Relaxed crystal structures

AgBaLuSe3 (Cmcm), relaxed in r2SCAN+rVV10:
{"group": "Cmcm", "cell": {"a": 4.205, "b": 14.052, "c": 10.559}, "sites": [["Ag", "4c", 0, 0.4666, 0.25], ["Ba", "4c", 0, 0.7509, 0.25], ["Lu", "4a", 0, 0, 0], ["Se", "4c", 0, 0.0773, 0.25], ["Se", "8f", 0, 0.3648, 0.0452]]}

CsLuCdSe3 (Cmcm), relaxed in r2SCAN+rVV10:
{"group": "Cmcm", "cell": {"a": 4.178, "b": 15.856, "c": 10.949}, "sites": [["Cd", "4c", 0, 0.4557, 0.25], ["Cs", "4c", 0, 0.7433, 0.25], ["Lu", "4a", 0, 0, 0], ["Se", "4c", 0, 0.0587, 0.25], ["Se", "8f", 0, 0.3809, 0.0404]]}

NaLuCdTe3 (Cmcm), relaxed in r2SCAN+rVV10:
{"group": "Cmcm", "cell": {"a": 4.331, "b": 14.699, "c": 11.569}, "sites": [["Cd", "4c", 0, 0.4702, 0.25], ["Na", "4c", 0, 0.7648, 0.25], ["Lu", "4a", 0, 0, 0], ["Te", "4c", 0, 0.092, 0.25], ["Te", "8f", 0, 0.3614, 0.0544]]}

CsLuCdTe2Se (Cmcm), relaxed in r2SCAN+rVV10:
{"group": "Cmcm", "cell": {"a": 4.368, "b": 16.427, "c": 11.272}, "sites": [["Cd", "4c", 0, 0.4586, 0.25], ["Cs", "4c", 0, 0.7384, 0.25], ["Lu", "4a", 0, 0, 0], ["Se", "4c", 0, 0.0529, 0.25], ["Te", "8f", 0, 0.3736, 0.0386]]}

LuCdInSe3 (Cmcm), relaxed in r2SCAN+rVV10:
{"group": "Cmcm", "cell": {"a": 4.111, "b": 14.196, "c": 10.936}, "sites": [["Cd", "4c", 0, 0.4387, 0.25], ["In", "4c", 0, 0.7285, 0.25], ["Lu", "4a", 0, 0, 0], ["Se", "4c", 0, 0.0636, 0.25], ["Se", "8f", 0, 0.3655, 0.0354]]}

CsLuInAsTe2 (Cmcm), relaxed in r2SCAN+rVV10:
{"group": "Cmcm", "cell": {"a": 4.345, "b": 16.536, "c": 11.319}, "sites": [["In", "4c", 0, 0.4661, 0.25], ["Cs", "4c", 0, 0.737, 0.25], ["Lu", "4a", 0, 0, 0], ["As", "4c", 0, 0.0557, 0.25], ["Te", "8f", 0, 0.3727, 0.0429]]}

CsLuZnTe3 (Cmcm), relaxed in r2SCAN+rVV10:
{"group": "Cmcm", "cell": {"a": 4.331, "b": 16.747, "c": 11.476}, "sites": [["Zn", "4c", 0, 0.4599, 0.25], ["Cs", "4c", 0, 0.7455, 0.25], ["Lu", "4a", 0, 0, 0], ["Te", "4c", 0, 0.0581, 0.25], ["Te", "8f", 0, 0.3789, 0.0538]]}

CsLuBeTe3 (Cmcm), relaxed in r2SCAN+rVV10:
{"group": "Cmcm", "cell": {"a": 4.231, "b": 16.8, "c": 11.359}, "sites": [["Be", "4c", 0, 0.4603, 0.25], ["Cs", "4c", 0, 0.7397, 0.25], ["Lu", "4a", 0, 0, 0], ["Te", "4c", 0, 0.0519, 0.25], ["Te", "8f", 0, 0.3816, 0.0668]]}
